Relaxed crystal structures

Ta3BeN (Cmcm), relaxed in r2SCAN:
{"group": "Cmcm", "cell": {"a": 3.158, "b": 10.42, "c": 7.982}, "sites": [["Ta", "4c", 0, 0.0633, 0.25], ["Ta", "8f", 0, 0.3587, 0.0598], ["Be", "4c", 0, 0.7396, 0.25], ["N", "4a", 0, 0, 0]]}

TiTaN3 (Cmcm), relaxed in r2SCAN:
{"group": "Cmcm", "cell": {"a": 2.916, "b": 9.576, "c": 7.086}, "sites": [["N", "4c", 0, 0.096, 0.25], ["N", "8f", 0, 0.3575, 0.0722], ["Ta", "4c", 0, 0.7447, 0.25], ["Ti", "4a", 0, 0, 0]]}

HfTaN3 (Cmcm), relaxed in r2SCAN:
{"group": "Cmcm", "cell": {"a": 3.03, "b": 9.822, "c": 7.407}, "sites": [["N", "4c", 0, 0.0922, 0.25], ["N", "8f", 0, 0.3633, 0.0711], ["Hf", "4c", 0, 0.7425, 0.25], ["Ta", "4a", 0, 0, 0]]}

TaVN3 (Cmcm), relaxed in r2SCAN:
{"group": "Cmcm", "cell": {"a": 2.884, "b": 9.389, "c": 6.969}, "sites": [["N", "4c", 0, 0.0914, 0.25], ["N", "8f", 0, 0.358, 0.0674], ["Ta", "4c", 0, 0.7478, 0.25], ["V", "4a", 0, 0, 0]]}

Ta3N2 (Cmcm), relaxed in r2SCAN:
{"group": "Cmcm", "cell": {"a": 2.886, "b": 10.576, "c": 8.095}, "sites": [["Ta", "4c", 0, 0.1149, 0.25], ["Ta", "8f", 0, 0.3651, 0.0755], ["N", "4c", 0, 0.7851, 0.25], ["N", "4a", 0, 0, 0]]}

HfWN3 (Cmcm), relaxed in r2SCAN:
{"group": "Cmcm", "cell": {"a": 2.971, "b": 9.736, "c": 7.291}, "sites": [["Hf", "4c", 0, 0.2515, 0.25], ["W", "4a", 0, 0, 0], ["N", "4c", 0, 0.9159, 0.25], ["N", "8f", 0, 0.3603, 0.5703]]}

ZrWN3 (Cmcm), relaxed in r2SCAN:
{"group": "Cmcm", "cell": {"a": 2.991, "b": 9.772, "c": 7.304}, "sites": [["N", "4c", 0, 0.0814, 0.25], ["N", "8f", 0, 0.3616, 0.0687], ["Zr", "4c", 0, 0.7477, 0.25], ["W", "4a", 0, 0, 0]]}

PaTaN3 (Cmcm), relaxed in r2SCAN:
{"group": "Cmcm", "cell": {"a": 3.174, "b": 10.257, "c": 7.469}, "sites": [["N", "4c", 0, 0.082, 0.25], ["N", "8f", 0, 0.3646, 0.0628], ["Pa", "4c", 0, 0.7465, 0.25], ["Ta", "4a", 0, 0, 0]]}

PaTaN3 (Pnma), relaxed in r2SCAN:
{"group": "Pbnm", "cell": {"a": 8.402, "b": 8.654, "c": 3.236}, "sites": [["Ta", "4c", 0.3179, 0.9885, 0.25], ["Pa", "4c", 0.5065, 0.3058, 0.25], ["N", "4c", 0.8598, 0.0377, 0.25], ["N", "4c", 0.5573, 0.893, 0.25], ["N", "4c", 0.2046, 0.2395, 0.25]]}
